Relaxed crystal structures

Zr3Co2Ge3 (Cmcm), relaxed in r2SCAN:
{"group": "Cmcm", "cell": {"a": 3.924, "b": 10.127, "c": 13.219}, "sites": [["Zr", "4c", 0, 0.135, 0.25], ["Zr", "8f", 0, 0.4208, 0.1137], ["Co", "8f", 0, 0.2762, 0.5839], ["Ge", "4c", 0, 0.8378, 0.25], ["Ge", "8f", 0, 0.1126, 0.0451]]}

Zr4InGe7 (I-4m2), relaxed in r2SCAN:
{"group": "I-4m2", "cell": {"a": 3.839, "c": 30.437}, "sites": [["Zr", "4e", 0, 0, 0.1787], ["Zr", "4f", 0, 0.5, 0.0768], ["In", "2a", 0, 0, 0], ["Ge", "2b", 0, 0, 0.5], ["Ge", "2c", 0, 0.5, 0.25], ["Ge", "2d", 0, 0.5, 0.75], ["Ge", "4e", 0, 0, 0.3452], ["Ge", "4f", 0, 0.5, 0.5953]]}

Zr4InGe7 (Pmm2), relaxed in r2SCAN:
{"group": "Pmm2", "cell": {"a": 3.814, "b": 3.822, "c": 15.617}, "sites": [["Zr", "1a", 0, 0, 0.111], ["Zr", "1b", 0, 0.5, 0.9056], ["Zr", "1c", 0.5, 0, 0.6262], ["Zr", "1d", 0.5, 0.5, 0.3879], ["In", "1a", 0, 0, 0.4582], ["Ge", "1a", 0, 0, 0.7654], ["Ge", "1d", 0.5, 0.5, 0.766], ["Ge", "1b", 0, 0.5, 0.2522], ["Ge", "1c", 0.5, 0, 0.2521], ["Ge", "1b", 0, 0.5, 0.5767], ["Ge", "1c", 0.5, 0, 0.9524], ["Ge", "1d", 0.5, 0.5, 0.0656]]}

Zr2CuGe2 (C2/m), relaxed in r2SCAN:
{"group": "C2/m", "cell": {"a": 10.166, "b": 3.907, "c": 9.754, "beta": 117.25}, "sites": [["Zr", "4i", 0.0076, 0, 0.175], ["Zr", "4i", 0.1919, 0, 0.6073], ["Cu", "4i", 0.2917, 0, 0.1593], ["Ge", "4i", 0.3534, 0, 0.9347], ["Ge", "4i", 0.4692, 0, 0.6124]]}

ZrGeSb (P4/nmm), relaxed in PBEsol:
{"group": "P4/nmm", "origin": 2, "cell": {"a": 3.787, "c": 8.601}, "sites": [["Zr", "2c", 0.25, 0.25, 0.2496], ["Ge", "2a", 0.75, 0.25, 0], ["Sb", "2c", 0.25, 0.25, 0.6105]]}
